Relaxed surfaces of Mn2SiB2 (Cmmm)

Miller indices refer to the conventional cell with roughly a = 2.9 Å, b = 10.7 Å, c = 2.9 Å. A slab's termination, or an adsorbate's site, needn't be the most stable one. Unless it was free, the lattice is the bulk crystal's, which may come from another functional.

A (041) slab (12 B, 12 Mn and 6 Si atoms, net moment 1 μB), relaxed in r2SCAN:
30
Lattice="2.9801 0 0 1.49 7.85 0 0 0 24.6947" pbc="T T F"
B 1.49 6.988 7.179
Mn 2.98 1.35 7.447
Si 1.49 3.377 7.37
Mn 2.98 5.462 7.517
B 2.98 7.632 7.518
B 1.49 4.745 9.043
Mn 1.49 6.931 9.371
Si 1.49 1.061 9.463
Mn 2.98 3.158 9.491
B 2.98 5.354 9.757
B 1.49 2.51 11.006
Mn 1.49 4.711 11.273
Si 2.98 6.746 11.386
Mn 2.98 0.93 11.482
B 2.98 3.122 11.706
B 1.49 0.291 12.989
Mn 1.49 2.483 13.213
Si 2.98 4.517 13.309
Mn 1.49 6.552 13.422
B 2.98 0.903 13.689
B 2.98 5.909 14.937
Mn 1.49 0.254 15.203
Si 2.98 2.352 15.232
Mn 1.49 4.332 15.323
B 1.49 6.518 15.652
Mn 1.49 2.063 17.248
B 2.98 3.631 17.177
Mn 2.98 5.801 17.177
Si 2.98 0.036 17.325
B 1.49 4.275 17.516

A (010) slab (16 B, 16 Mn and 8 Si atoms, net moment 1.2 μB), relaxed in r2SCAN:
40
Lattice="5.9601 0 0 2.9801 5.9269 0 0 0 24.5746" pbc="T T F"
Si 2.98 3.189 7.106
Si 2.98 5.701 7.106
Mn 1.49 1.482 8.421
Mn 4.47 1.482 8.421
Mn 4.527 4.445 8.568
Mn 7.394 4.445 8.568
B 2.98 0.004 9.225
B 2.98 2.995 9.233
B 5.96 2.959 9.225
B 2.98 5.895 9.233
B 1.498 0.011 10.152
B 4.463 0.011 10.152
B 4.478 2.952 10.152
B 7.443 2.952 10.152
Mn 2.98 1.488 10.856
Mn 5.96 1.475 10.856
Mn 2.98 4.445 10.913
Mn 5.96 4.445 10.932
Si 1.487 0.045 12.287
Si 4.474 0.045 12.287
Si 1.494 2.918 12.287
Si 4.467 2.918 12.287
Mn 5.96 4.445 13.642
Mn 2.98 1.488 13.719
Mn 5.96 1.475 13.719
Mn 2.98 4.445 13.662
B 1.498 0.011 14.423
B 4.463 0.011 14.423
B 4.478 2.952 14.423
B 7.443 2.952 14.423
B 2.98 2.995 15.342
B 2.98 5.895 15.342
B 2.98 0.004 15.35
B 5.96 2.959 15.35
Mn 4.527 4.445 16.007
Mn 7.394 4.445 16.007
Mn 1.49 1.482 16.153
Mn 4.47 1.482 16.153
Si 2.98 3.189 17.469
Si 2.98 5.701 17.469
